Relaxed point defects in MgZn5O6 (P31m)

Each is one defect in a periodic cell, named by the atoms that it adds and removes. Nearby atoms may have rearranged, and its site needn't be the most stable one. Unless it was free, the lattice is the bulk crystal's, which may come from another functional.

One O vacancy (Mg6O35Zn30, charge +2), relaxed in r2SCAN:
71
Lattice="8.4181 4.8602 0 0 9.7203 0 0 0 10.3906" pbc="T T T"
O 0.009 0.013 1.951
O 2.787 1.609 1.964
O 5.612 3.24 1.99
O 2.788 4.861 1.952
O 0.017 6.468 1.965
O 5.611 6.502 1.964
O 2.804 8.1 1.972
O 5.616 9.704 1.952
Zn 4.672 4.869 2.591
Zn 1.883 6.495 2.618
Zn 4.652 8.102 2.618
Zn 1.876 9.699 2.618
Zn 4.671 11.332 2.593
Zn 7.492 12.958 2.592
Zn 2.233 3.235 2.744
Zn 7.296 6.165 2.747
Zn 7.301 10.036 2.745
O 1.875 3.253 4.61
O 4.662 4.866 4.56
O 1.874 6.471 4.578
O 7.493 6.476 4.61
O 4.688 8.111 4.579
O 1.859 9.728 4.578
O 7.471 9.722 4.61
O 4.682 11.33 4.561
O 7.494 12.974 4.56
Zn 0.002 3.244 5.236
Zn 5.614 3.244 5.189
Mg 2.815 4.889 5.233
Zn 0.025 6.517 5.235
Zn 5.572 6.487 5.233
Zn 2.807 8.104 5.189
Mg 0.019 9.701 5.232
Mg 5.584 9.718 5.233
Zn 2.823 11.306 5.234
O 0 3.239 7.23
O 5.611 3.24 7.163
O 2.812 4.867 7.181
O 0.005 6.491 7.193
O 5.599 6.478 7.191
O 2.806 8.1 7.162
O 0.004 9.708 7.18
O 5.6 9.72 7.181
O 2.814 11.328 7.193
Zn 1.918 3.237 7.763
Zn 4.681 4.847 7.814
Zn 7.459 6.437 7.761
Zn 1.88 6.491 7.808
Zn 4.66 8.1 7.808
Zn 1.876 9.703 7.808
Zn 7.458 9.759 7.761
Zn 4.685 11.348 7.814
Zn 7.469 12.961 7.815
O 1.889 3.245 9.784
O 4.667 4.859 9.79
O 1.88 6.475 9.78
O 7.478 6.47 9.782
O 4.681 8.116 9.78
O 1.86 9.722 9.78
O 7.472 9.739 9.783
O 4.69 11.337 9.791
O 7.485 12.978 9.791
Zn 0.002 3.246 9.916
Zn 5.614 3.245 10.381
Mg 2.805 4.87 10.369
Zn 0.017 6.505 10.356
Zn 5.588 6.488 10.354
Zn 2.807 8.103 10.375
Mg 0.008 9.723 10.368
Mg 5.608 9.718 10.369
Zn 2.818 11.32 10.354

One interstitial O atom (Mg6O37Zn30, charge -2), loosely relaxed in r2SCAN:
73
Lattice="8.4181 4.8602 0 0 9.7203 0 0 0 10.3906" pbc="T T T"
Mg 2.807 4.857 0.01
Mg 8.412 4.861 0
Zn 2.853 8.196 0.08
Mg 5.465 9.718 0.111
Zn 2.858 11.235 0.083
O 3.714 9.707 1.001
O 0 3.239 1.972
O 2.805 4.855 1.966
O 5.602 6.499 1.971
O 0.025 9.72 1.964
O 8.414 11.338 1.97
O 5.608 12.952 1.973
O 2.69 1.845 2.189
O 2.674 7.865 2.198
O 5.852 9.726 2.158
Zn 4.596 8.212 2.468
Zn 2.024 9.717 2.461
Zn 4.61 11.243 2.486
Zn 4.667 4.863 2.575
Zn 7.486 6.483 2.562
Zn 7.491 12.955 2.566
Zn 1.792 3.372 2.741
Zn 1.785 6.331 2.741
Zn 7.629 9.718 2.72
O 4.685 8.11 4.525
O 1.865 9.722 4.525
O 4.69 11.339 4.537
O 4.643 4.862 4.566
O 7.503 6.488 4.554
O 7.502 12.956 4.558
O 1.847 3.303 4.714
O 1.844 6.411 4.715
O 7.534 9.72 4.692
Zn 2.809 1.621 5.088
Zn 5.609 6.494 5.107
Zn 2.804 8.095 5.082
Mg 0.014 9.721 5.112
Mg 5.622 9.72 5.085
Zn 5.611 12.955 5.119
Mg 2.83 4.857 5.309
Zn 8.403 8.077 5.301
Zn 8.4 11.364 5.302
O 2.809 1.622 7.092
O 5.625 3.262 7.103
O 8.389 4.857 7.072
O 5.625 6.453 7.091
O 2.803 8.086 7.087
O 5.617 9.719 7.061
O 2.81 4.853 7.261
O 8.412 8.096 7.273
O 8.41 11.337 7.274
Zn 4.681 8.095 7.706
Zn 1.865 9.713 7.709
Zn 4.684 11.337 7.72
Zn 4.708 4.859 7.804
Zn 7.466 6.444 7.802
Zn 7.469 12.989 7.804
Zn 1.894 3.184 7.858
Zn 1.894 6.519 7.854
Zn 7.415 9.715 7.864
O 4.761 8.027 9.625
O 1.737 9.722 9.619
O 4.762 11.412 9.64
O 1.907 3.204 9.825
O 4.669 4.861 9.774
O 1.907 6.51 9.822
O 7.494 6.465 9.773
O 7.409 9.72 9.831
O 7.496 12.977 9.775
Zn 0.005 3.251 10.38
Zn 0.004 6.47 10.38
Zn 5.615 6.485 10.378
Zn 5.618 12.961 10.38

One interstitial O atom (Mg6O37Zn30, charge -1, atomic moments summing to 0.9 μB), relaxed in r2SCAN:
73
Lattice="8.4181 4.8602 0 0 9.7203 0 0 0 10.3906" pbc="T T T"
Mg 2.797 4.855 0.004
Zn 2.79 8.155 0.027
Zn 2.802 11.278 0.018
Mg 5.451 9.723 0.108
O 3.602 9.703 0.97
O 0.014 3.24 1.972
O 2.83 4.844 1.964
O 0.008 6.471 1.969
O 5.638 6.489 1.982
O 0.063 9.722 1.962
O 5.65 12.977 1.983
O 2.791 1.827 2.098
O 2.754 7.863 2.087
O 5.78 9.739 2.12
Zn 4.658 8.154 2.538
Zn 2.018 9.714 2.482
Zn 4.691 4.868 2.599
Zn 7.515 6.476 2.585
Zn 4.689 11.326 2.575
Zn 7.527 12.961 2.585
Zn 1.822 3.337 2.689
Zn 1.813 6.342 2.69
Zn 7.584 9.714 2.686
O 1.892 9.72 4.505
O 4.663 4.872 4.584
O 7.511 6.485 4.567
O 4.697 8.115 4.55
O 4.708 11.35 4.578
O 7.515 12.961 4.568
O 1.869 3.284 4.655
O 1.865 6.424 4.653
O 7.519 9.72 4.659
Zn 2.815 8.092 5.111
Mg 0.034 9.723 5.12
Mg 5.627 9.724 5.148
Zn 2.82 11.341 5.122
Zn 5.635 3.258 5.167
Zn 5.627 6.497 5.157
Zn 0.003 3.229 5.264
Mg 2.832 4.855 5.279
Zn 8.417 11.352 5.264
O 2.802 1.62 7.111
O 5.619 3.254 7.146
O 8.39 4.857 7.077
O 5.615 6.467 7.139
O 2.801 8.079 7.1
O 5.599 9.716 7.115
O 2.806 4.849 7.234
O 8.402 8.098 7.239
O 8.401 11.331 7.24
Zn 1.856 9.706 7.706
Zn 1.873 3.201 7.829
Zn 4.696 4.859 7.814
Zn 7.472 6.447 7.801
Zn 1.874 6.496 7.824
Zn 4.668 8.094 7.754
Zn 4.673 11.34 7.756
Zn 7.477 12.983 7.803
Zn 7.424 9.713 7.857
O 1.726 9.708 9.621
O 4.694 8.036 9.698
O 4.707 11.408 9.697
O 1.871 3.22 9.802
O 4.657 4.863 9.784
O 1.875 6.495 9.798
O 7.474 6.466 9.775
O 7.381 9.719 9.829
O 7.478 12.974 9.776
Zn 5.61 3.248 10.388
Mg 8.391 4.86 10.387
Zn 5.606 6.478 10.389
Zn 8.39 8.111 10.375
Zn 8.391 11.328 10.374

One interstitial Zn atom (Mg6O36Zn31, charge +2), relaxed in r2SCAN:
73
Lattice="8.4181 4.8602 0 0 9.7203 0 0 0 10.3906" pbc="T T T"
Mg 2.817 4.858 0.013
Zn 2.809 8.098 0.009
Mg 5.627 9.719 0.019
Zn 2.81 11.338 0.014
O 5.668 3.346 1.894
O 8.269 4.858 1.867
O 5.67 6.371 1.897
O 0.01 3.23 1.983
O 2.805 4.852 1.981
O 0.01 6.485 1.982
O 5.562 9.715 2.033
O 2.849 8.167 2.066
O 2.853 11.253 2.076
Zn 4.8 7.917 2.43
Zn 1.625 9.705 2.375
Zn 4.811 11.515 2.428
Zn 1.876 3.229 2.606
Zn 4.655 4.857 2.611
Zn 1.875 6.473 2.605
Zn 7.488 6.497 2.61
Zn 7.511 9.717 2.604
Zn 7.485 12.935 2.608
Zn 3.687 9.727 3.6
O 4.641 8.2 4.542
O 1.918 9.721 4.53
O 4.645 11.246 4.545
O 1.875 3.259 4.575
O 4.656 4.864 4.577
O 1.876 6.462 4.574
O 7.487 6.475 4.574
O 7.495 9.72 4.571
O 7.486 12.968 4.572
Zn 0.005 3.246 5.2
Zn 5.613 3.248 5.177
Mg 2.795 4.86 5.21
Zn 0.003 6.477 5.195
Zn 5.614 6.478 5.177
Mg 0.013 9.72 5.181
Zn 2.743 1.738 5.349
Zn 2.743 7.985 5.345
Mg 5.726 9.721 5.326
O 5.596 6.502 7.139
O 0.023 9.715 7.138
O 5.593 12.933 7.138
O 0.016 3.249 7.172
O 2.787 4.856 7.168
O 0.015 6.463 7.167
O 2.808 8.096 7.26
O 5.631 9.717 7.251
O 2.809 11.333 7.262
Zn 4.669 4.857 7.746
Zn 7.485 6.483 7.74
Zn 7.482 12.945 7.737
Zn 1.861 3.258 7.864
Zn 1.858 6.45 7.863
Zn 4.692 8.095 7.867
Zn 1.854 9.712 7.869
Zn 7.522 9.717 7.862
Zn 4.693 11.337 7.869
O 4.649 4.862 9.718
O 7.493 6.492 9.71
O 7.492 12.948 9.707
O 1.889 3.238 9.835
O 1.888 6.478 9.832
O 4.685 8.109 9.848
O 7.481 9.72 9.828
O 4.687 11.332 9.85
O 1.846 9.72 9.855
Zn 5.635 3.279 10.287
Mg 8.357 4.859 10.293
Zn 5.635 6.443 10.289
Zn 0.002 3.228 10.383
Zn 0 6.492 10.382

O in place of one Mg atom (Mg5O37Zn30, charge +2), loosely relaxed in r2SCAN:
72
Lattice="8.4181 4.8602 0 0 9.7203 0 0 0 10.3906" pbc="T T T"
Zn 5.489 3.303 0.095
Zn 0.12 6.405 0.089
O 8.25 14.318 0.302
O 8.327 14.417 1.865
O 0 3.206 1.953
O 2.8 4.833 1.952
O 0.008 6.418 2.035
O 5.583 6.445 1.962
O 2.793 8.055 1.956
O 5.598 9.691 1.959
O 2.777 11.319 1.953
O 5.561 12.922 2.042
Zn 7.431 6.505 2.542
Zn 1.92 9.678 2.537
Zn 1.864 3.223 2.603
Zn 4.646 4.853 2.635
Zn 1.893 6.44 2.631
Zn 4.665 8.078 2.597
Zn 7.457 9.654 2.619
Zn 4.632 11.274 2.619
Zn 7.39 12.784 2.683
O 7.488 6.444 4.498
O 1.84 9.709 4.494
O 1.873 3.237 4.573
O 4.66 4.853 4.597
O 1.88 6.459 4.595
O 4.679 8.096 4.57
O 7.463 9.695 4.589
O 4.667 11.307 4.589
O 7.479 12.953 4.629
Mg 0.007 0.008 5.15
Zn 0.001 3.21 5.169
Zn 5.566 3.223 5.183
Mg 2.799 4.843 5.212
Zn 0.014 6.431 5.179
Zn 5.617 6.474 5.171
Zn 2.805 8.101 5.163
Mg 5.605 9.7 5.213
Zn 2.782 11.322 5.168
O 0.02 0.031 7.12
O 5.627 6.478 7.148
O 2.8 8.113 7.141
O 2.804 11.336 7.148
O 5.62 3.246 7.201
O 2.806 4.855 7.176
O 0.003 6.487 7.201
O 8.417 8.094 7.152
O 5.61 9.719 7.181
Zn 7.503 12.989 7.526
Zn 1.867 3.232 7.788
Zn 4.671 4.88 7.792
Zn 1.894 6.484 7.786
Zn 7.493 6.475 7.81
Zn 4.672 8.092 7.794
Zn 1.865 9.722 7.808
Zn 7.481 9.705 7.798
Zn 4.668 11.332 7.802
O 7.395 6.675 9.698
O 2.087 9.745 9.692
O 1.888 3.273 9.763
O 4.678 4.889 9.769
O 1.896 6.497 9.764
O 4.693 8.127 9.763
O 7.496 9.799 9.778
O 4.738 11.393 9.778
O 7.599 13.172 10.264
Zn 2.816 1.658 10.365
Zn 0.023 3.27 10.366
Mg 2.817 4.88 10.376
Zn 5.617 6.508 10.371
Zn 2.827 8.12 10.37
Mg 5.623 9.74 10.377

O in place of one Mg atom (Mg5O37Zn30, charge -2), loosely relaxed in r2SCAN:
72
Lattice="8.4181 4.8602 0 0 9.7203 0 0 0 10.3906" pbc="T T T"
Zn 5.476 3.261 0.004
Mg 2.806 4.895 0.03
Zn 0.065 6.475 0.071
O 8.085 13.367 0.276
O 2.842 1.654 1.969
O 5.582 3.243 1.964
O 0.009 3.253 1.969
O 2.822 4.869 1.99
O 5.611 6.476 1.975
O 2.804 8.087 1.972
O 5.608 9.71 1.969
O 0.022 6.389 2.066
Zn 7.54 13.016 2.334
Zn 1.866 3.242 2.594
Zn 4.697 4.864 2.616
Zn 1.878 6.486 2.635
Zn 7.472 6.522 2.588
Zn 4.669 8.087 2.588
Zn 1.953 9.743 2.591
Zn 7.461 9.685 2.644
Zn 4.704 11.338 2.61
O 0.061 0.062 2.702
O 7.45 12.907 4.546
O 1.88 3.273 4.573
O 4.659 4.868 4.589
O 1.893 6.466 4.607
O 7.443 6.585 4.621
O 4.689 8.114 4.568
O 1.992 9.729 4.62
O 7.452 9.716 4.615
O 4.697 11.325 4.58
Mg 0.014 0.014 4.837
Zn 2.824 1.652 5.195
Zn 0.014 3.267 5.238
Mg 2.811 4.861 5.216
Zn 5.609 6.492 5.215
Zn 2.829 8.094 5.22
Mg 5.602 9.713 5.226
Zn 8.405 11.354 5.157
Zn 5.635 12.962 5.165
O 0.017 0.036 6.926
O 2.819 1.671 7.156
O 5.601 3.245 7.156
O 0.019 3.285 7.2
O 2.807 4.867 7.17
O 0.001 6.487 7.154
O 5.599 6.487 7.181
O 2.819 8.091 7.18
O 5.606 9.711 7.191
Zn 7.532 13.058 7.635
Zn 1.873 3.249 7.833
Zn 4.685 4.865 7.8
Zn 7.53 6.436 7.774
Zn 1.861 6.493 7.797
Zn 1.812 9.745 7.751
Zn 4.67 11.341 7.817
Zn 4.667 8.089 7.879
Zn 7.483 9.747 7.852
O 2.061 9.758 9.626
O 7.216 12.759 9.556
O 7.425 6.623 9.664
O 1.896 3.3 9.804
O 4.632 4.895 9.774
O 1.89 6.46 9.762
O 4.667 8.1 9.835
O 7.483 9.759 9.819
O 4.666 11.324 9.78
Zn 2.752 1.612 10.364
Zn -0.001 3.208 10.361
Zn 5.681 6.471 10.364
Zn 2.719 8.155 10.358
Mg 5.606 9.72 10.387

O in place of one Mg atom (Mg5O37Zn30, charge -4), loosely relaxed in r2SCAN:
72
Lattice="8.4181 4.8602 0 0 9.7203 0 0 0 10.3906" pbc="T T T"
Zn 0.019 6.573 0.022
Zn 2.719 8.13 0.03
O 7.692 6.155 0.414
O 2.811 4.861 1.95
O 0.039 6.489 2.029
O 2.779 8.078 2.036
O 5.613 9.724 1.966
O 2.833 11.317 1.977
O 5.623 12.921 1.975
O 0.064 3.318 2.102
O 5.531 6.462 2.1
Zn 7.555 6.377 2.341
Zn 1.906 3.225 2.565
Zn 4.681 4.821 2.558
Zn 4.669 8.1 2.555
Zn 7.485 9.731 2.566
Zn 4.689 11.319 2.606
Zn 1.886 6.459 2.664
Zn 1.942 9.714 2.663
Zn 7.457 12.889 2.658
O 0.069 9.595 2.83
O 1.987 3.23 4.543
O 4.642 4.759 4.536
O 4.684 8.131 4.549
O 7.479 6.512 4.564
O 7.457 9.729 4.556
O 4.711 11.286 4.58
O 1.902 6.433 4.653
O 2.01 9.688 4.708
O 7.448 12.823 4.705
Mg 0.024 9.68 4.895
Zn 0.055 3.238 4.993
Zn 5.604 6.443 4.977
Mg 5.633 9.685 5.234
Zn 2.854 11.337 5.247
Zn 5.599 12.919 5.244
Mg 2.837 4.825 5.25
Zn 0.009 6.395 5.306
Zn 2.88 8.055 5.306
O 0.182 3.258 6.93
O 5.491 6.325 6.911
O 0.018 9.678 6.974
O 2.826 4.819 7.202
O 5.623 9.69 7.181
O 2.855 11.306 7.208
O 5.609 12.896 7.205
O 0.01 6.366 7.261
O 2.894 8.032 7.262
Zn 7.495 6.434 7.479
Zn 1.882 3.186 7.817
Zn 4.714 4.82 7.812
Zn 1.885 6.446 7.85
Zn 1.835 9.662 7.802
Zn 7.539 12.952 7.795
Zn 4.713 11.27 7.876
Zn 4.883 7.945 7.954
Zn 7.496 9.458 7.95
O 6.813 7.609 8.782
O 1.967 9.707 9.696
O 7.443 12.87 9.69
O 1.859 3.251 9.783
O 4.687 4.878 9.78
O 1.893 6.445 9.815
O 4.686 11.319 9.84
O 7.55 9.783 9.946
O 4.586 8.078 9.958
Zn 5.86 6.485 10.325
Zn 8.303 7.91 10.333
Mg 2.821 4.85 10.382
Mg 5.643 9.667 10.381
Zn 2.739 11.292 10.357
Zn 5.688 12.986 10.356

O in place of one Mg atom (Mg5O37Zn30, charge +1, atomic moments summing to 0.9 μB), loosely relaxed in r2SCAN:
72
Lattice="8.4181 4.8602 0 0 9.7203 0 0 0 10.3906" pbc="T T T"
Zn 5.508 3.306 0.076
Zn 0.111 6.423 0.077
O 8.257 14.295 0.286
O 8.32 14.401 1.851
O 0.001 3.196 1.959
O 2.799 4.84 1.953
O 0.002 6.412 2.033
O 5.587 6.445 1.966
O 2.792 8.057 1.966
O 5.599 9.694 1.955
O 2.772 11.318 1.96
O 5.558 12.924 2.032
Zn 7.441 6.478 2.529
Zn 1.897 9.68 2.529
Zn 1.866 3.227 2.603
Zn 4.646 4.849 2.632
Zn 1.883 6.443 2.633
Zn 4.666 8.076 2.596
Zn 7.456 9.646 2.614
Zn 4.631 11.278 2.615
Zn 7.381 12.777 2.678
O 7.493 6.439 4.494
O 1.832 9.707 4.494
O 1.874 3.244 4.573
O 4.658 4.849 4.599
O 1.872 6.457 4.6
O 4.679 8.102 4.569
O 7.46 9.698 4.587
O 4.67 11.308 4.587
O 7.477 12.949 4.624
Mg 0.003 0.002 5.159
Zn 5.567 3.222 5.2
Mg 2.8 4.846 5.214
Zn 0.008 6.431 5.198
Zn 5.618 6.476 5.167
Zn 2.802 8.102 5.167
Zn 8.417 8.07 5.168
Mg 5.603 9.703 5.213
Zn 2.782 11.323 5.168
O 0.014 0.023 7.125
O 2.806 1.622 7.144
O 0.004 3.242 7.145
O 5.626 6.479 7.142
O 2.8 8.11 7.142
O 2.808 4.859 7.173
O 0.002 6.492 7.212
O 5.613 9.719 7.175
O 5.625 12.965 7.213
Zn 7.503 12.992 7.576
Zn 1.868 3.233 7.788
Zn 4.673 4.885 7.79
Zn 1.898 6.487 7.791
Zn 7.493 6.477 7.805
Zn 4.671 8.089 7.793
Zn 1.865 9.725 7.805
Zn 7.478 9.7 7.801
Zn 4.663 11.323 7.801
O 7.395 6.696 9.696
O 2.1 9.751 9.696
O 1.899 3.287 9.766
O 4.678 4.894 9.768
O 1.901 6.497 9.769
O 4.695 8.133 9.764
O 7.496 9.804 9.779
O 4.743 11.392 9.78
O 7.586 13.139 10.231
Zn 2.822 1.666 10.368
Zn 0.034 3.276 10.368
Mg 2.823 4.887 10.38
Zn 5.619 6.509 10.375
Zn 2.828 8.12 10.375
Mg 5.624 9.74 10.375

O in place of one Mg atom (Mg5O37Zn30, charge -1, atomic moments summing to 0.9 μB), loosely relaxed in r2SCAN:
72
Lattice="8.4181 4.8602 0 0 9.7203 0 0 0 10.3906" pbc="T T T"
Zn 5.456 3.261 0.003
Mg 2.804 4.88 0.03
Zn 0.075 6.34 0.042
Mg 5.586 9.701 0.008
O 8.169 13.52 0.173
O 2.846 1.651 1.958
O 0.02 3.275 1.955
O 2.823 4.873 1.99
O 5.609 6.485 1.97
O 2.802 8.1 1.964
O 5.614 9.717 1.974
O 8.415 11.327 1.998
O 5.634 12.964 1.954
Zn 7.511 12.994 2.549
Zn 1.875 3.238 2.601
Zn 4.708 4.866 2.608
Zn 1.88 6.494 2.615
Zn 7.467 6.552 2.592
Zn 4.664 8.091 2.595
Zn 1.949 9.748 2.599
Zn 7.474 9.708 2.621
Zn 4.705 11.339 2.61
O 0.038 0.057 2.688
O 1.888 3.269 4.576
O 4.671 4.867 4.581
O 1.89 6.478 4.585
O 7.447 6.594 4.614
O 4.685 8.119 4.567
O 1.99 9.742 4.621
O 7.47 9.733 4.59
O 4.7 11.34 4.582
O 7.452 12.913 4.616
Mg 0.023 0.039 4.853
Zn 2.828 1.654 5.221
Zn 5.609 3.249 5.195
Zn 0.021 3.274 5.228
Mg 2.816 4.87 5.193
Zn 0.012 6.482 5.179
Zn 5.611 6.5 5.201
Zn 2.827 8.105 5.219
Mg 5.61 9.718 5.204
O 0.011 0.027 6.945
O 2.811 1.65 7.185
O 5.606 3.239 7.203
O 0.021 3.266 7.189
O 2.807 4.865 7.155
O 0.006 6.472 7.182
O 5.594 6.484 7.169
O 2.81 8.093 7.186
O 5.609 9.712 7.173
Zn 7.526 13.027 7.549
Zn 1.873 3.247 7.823
Zn 4.672 4.881 7.8
Zn 7.517 6.434 7.766
Zn 1.883 6.484 7.8
Zn 1.806 9.73 7.756
Zn 7.476 9.71 7.823
Zn 4.664 11.316 7.816
Zn 4.671 8.089 7.853
O 7.412 6.572 9.665
O 1.958 9.739 9.665
O 7.35 12.827 9.652
O 1.884 3.29 9.796
O 4.635 4.886 9.776
O 1.88 6.461 9.774
O 4.646 8.101 9.813
O 7.449 9.719 9.794
O 4.671 11.326 9.787
Zn 2.727 1.6 10.36
Zn 5.661 6.482 10.364
Zn 8.406 8.015 10.352
Zn 2.73 8.151 10.363

O in place of one Mg atom (Mg5O37Zn30, charge -3, atomic moments summing to 0.9 μB), relaxed in r2SCAN:
72
Lattice="8.4181 4.8602 0 0 9.7203 0 0 0 10.3906" pbc="T T T"
Mg 2.819 4.839 0
Zn 5.781 6.437 0.003
O 7.703 6.097 0.458
O 2.807 4.856 1.962
O 0.025 6.488 1.993
O 2.785 8.083 1.997
O 5.611 9.721 1.969
O 2.83 11.333 1.978
O 5.604 12.936 1.978
O 0.049 3.32 2.062
O 5.516 6.476 2.07
Zn 7.501 6.447 2.441
Zn 1.896 3.228 2.59
Zn 4.669 4.83 2.594
Zn 1.875 6.47 2.624
Zn 4.655 8.116 2.587
Zn 1.923 9.717 2.602
Zn 7.478 9.745 2.586
Zn 4.686 11.322 2.615
Zn 7.458 12.909 2.6
O 0.036 9.651 2.737
O 1.951 3.229 4.568
O 4.653 4.787 4.571
O 1.9 6.436 4.611
O 7.458 6.532 4.552
O 4.685 8.132 4.57
O 1.993 9.698 4.642
O 7.457 9.733 4.569
O 4.713 11.287 4.595
O 7.45 12.846 4.641
Mg 0.021 9.691 4.857
Zn 0.032 3.251 5.057
Zn 5.594 6.461 5.055
Mg 2.825 4.831 5.237
Zn 2.845 11.327 5.236
Zn 5.616 12.923 5.238
Zn 0.013 6.432 5.255
Zn 2.848 8.068 5.254
Mg 5.635 9.686 5.26
O 0.034 9.663 6.932
O 0.122 3.248 7.004
O 5.544 6.377 7.002
O 2.833 4.812 7.192
O 0.021 6.384 7.216
O 2.881 8.033 7.215
O 5.654 9.647 7.227
O 2.86 11.306 7.199
O 5.617 12.895 7.201
Zn 7.532 6.392 7.511
Zn 1.886 3.181 7.814
Zn 4.717 4.815 7.814
Zn 1.892 6.444 7.824
Zn 1.838 9.661 7.783
Zn 7.549 12.957 7.785
Zn 4.805 7.96 7.942
Zn 7.537 9.541 7.94
Zn 4.717 11.267 7.877
O 6.985 7.342 9.043
O 1.97 9.712 9.678
O 7.448 12.879 9.682
O 1.871 3.234 9.787
O 4.684 4.858 9.786
O 1.901 6.434 9.79
O 4.697 11.313 9.836
O 4.612 8.078 9.902
O 7.539 9.767 9.898
Zn 0.021 6.565 10.377
Zn 8.373 7.929 10.388
Zn 2.726 8.126 10.382
Mg 5.643 9.671 10.386
Zn 2.767 11.278 10.36
Zn 5.69 12.967 10.361

O in place of one Zn atom (Mg6O37Zn29, charge +2), loosely relaxed in r2SCAN:
72
Lattice="8.4181 4.8602 0 0 9.7203 0 0 0 10.3906" pbc="T T T"
Zn 5.483 6.53 0.099
Mg 0.102 9.711 0.106
O 8.201 7.865 0.338
O 2.76 4.831 1.941
O 8.313 7.95 1.886
O 5.562 6.433 2.045
O 0.006 6.464 1.952
O 2.818 8.066 1.959
O 5.601 9.689 1.95
O 2.8 11.285 1.953
O 5.597 12.936 1.968
O 0.018 9.663 2.051
Zn 1.909 3.183 2.53
Zn 7.451 9.753 2.537
Zn 4.613 4.79 2.615
Zn 1.867 6.463 2.604
Zn 4.665 8.1 2.628
Zn 1.906 9.669 2.634
Zn 4.669 11.316 2.595
Zn 7.455 12.908 2.619
Zn 7.391 6.307 2.697
O 1.858 3.218 4.49
O 7.481 9.703 4.497
O 4.644 4.823 4.584
O 1.883 6.451 4.573
O 4.689 8.101 4.59
O 1.881 9.695 4.595
O 4.684 11.319 4.565
O 7.48 12.932 4.591
O 7.479 6.439 4.651
Zn 0.011 3.254 5.115
Mg 2.781 4.82 5.184
Zn 5.55 6.448 5.167
Zn 0.011 6.451 5.174
Zn 2.816 8.071 5.193
Mg 0.025 9.658 5.185
Mg 5.627 9.714 5.179
Zn 2.812 11.327 5.165
Zn 5.612 12.936 5.198
O 2.802 1.629 7.142
O 0.013 3.284 7.115
O 5.624 9.714 7.144
O 0.01 0.012 7.182
O 2.794 4.846 7.153
O 0 6.487 7.152
O 5.599 6.471 7.188
O 2.806 8.094 7.175
O 5.619 12.96 7.181
Zn 7.487 6.515 7.433
Zn 1.852 3.229 7.82
Zn 4.657 4.836 7.805
Zn 1.868 6.47 7.789
Zn 4.673 8.116 7.787
Zn 1.9 9.723 7.796
Zn 7.491 9.727 7.819
Zn 4.676 11.332 7.787
Zn 7.485 12.955 7.814
O 2.039 3.239 9.707
O 7.395 9.948 9.695
O 4.698 4.913 9.786
O 1.888 6.505 9.761
O 4.703 8.127 9.766
O 1.887 9.735 9.769
O 4.696 11.364 9.756
O 7.508 13.073 9.789
O 7.617 6.697 10.326
Zn 2.832 1.637 10.359
Zn 5.624 3.263 10.368
Mg 2.794 4.881 10.365
Zn 0.017 6.53 10.36
Zn 2.819 8.118 10.367
Mg 5.605 9.751 10.375

O in place of one Zn atom (Mg6O37Zn29, charge -2), loosely relaxed in r2SCAN:
72
Lattice="8.4181 4.8602 0 0 9.7203 0 0 0 10.3906" pbc="T T T"
Zn 5.466 6.494 0.029
Zn 2.799 8.157 0.004
Mg 0.02 0.116 0.076
O 7.952 6.939 0.288
O 2.819 4.879 1.956
O 0.025 6.509 1.974
O 5.556 6.468 1.991
O 2.832 8.108 1.99
O 0.037 9.646 2.046
O 5.633 9.715 1.97
O 2.84 11.323 1.977
O 5.614 12.959 1.975
Zn 7.511 6.521 2.394
Zn 1.945 3.235 2.591
O 0.062 3.291 2.606
Zn 4.673 4.84 2.612
Zn 1.88 6.487 2.595
Zn 4.7 8.112 2.616
Zn 1.894 9.727 2.615
Zn 7.504 9.764 2.584
Zn 4.703 11.331 2.596
Zn 7.471 12.941 2.62
O 7.452 6.431 4.539
O 1.999 3.259 4.616
O 4.672 4.859 4.585
O 1.893 6.497 4.577
O 4.685 8.137 4.591
O 1.883 9.731 4.592
O 7.445 9.831 4.613
O 4.712 11.34 4.576
O 7.481 12.982 4.598
Zn 0.02 3.263 4.884
Mg 0.003 0.019 5.147
Zn 5.618 3.247 5.228
Mg 2.822 4.89 5.204
Zn 0.016 6.515 5.227
Zn 5.627 6.489 5.156
Zn 2.816 8.118 5.218
Mg 5.624 9.739 5.221
Zn 2.844 11.347 5.211
O 0.016 3.292 6.987
O 0.007 0.03 7.114
O 2.815 4.912 7.142
O 5.592 6.487 7.143
O 5.624 3.249 7.212
O 0.021 6.547 7.19
O 2.81 8.125 7.193
O 5.61 9.729 7.167
O 2.84 11.332 7.172
Zn 7.518 6.58 7.631
Zn 1.827 3.258 7.773
Zn 4.662 4.869 7.821
Zn 1.876 6.493 7.823
Zn 4.694 8.114 7.799
Zn 7.533 9.709 7.815
Zn 1.855 9.754 7.802
Zn 4.69 11.336 7.871
Zn 7.506 13.015 7.86
O 7.196 6.224 9.537
O 2.077 3.264 9.641
O 7.424 9.929 9.687
O 4.622 4.856 9.788
O 1.909 6.521 9.793
O 4.668 8.149 9.776
O 1.849 9.741 9.772
O 4.701 11.315 9.832
O 7.519 13.062 9.826
Zn 2.769 1.68 10.361
Zn 5.622 3.25 10.359
Mg 2.745 4.849 10.377
Zn 0.004 6.509 10.363
Mg 5.689 9.71 10.387
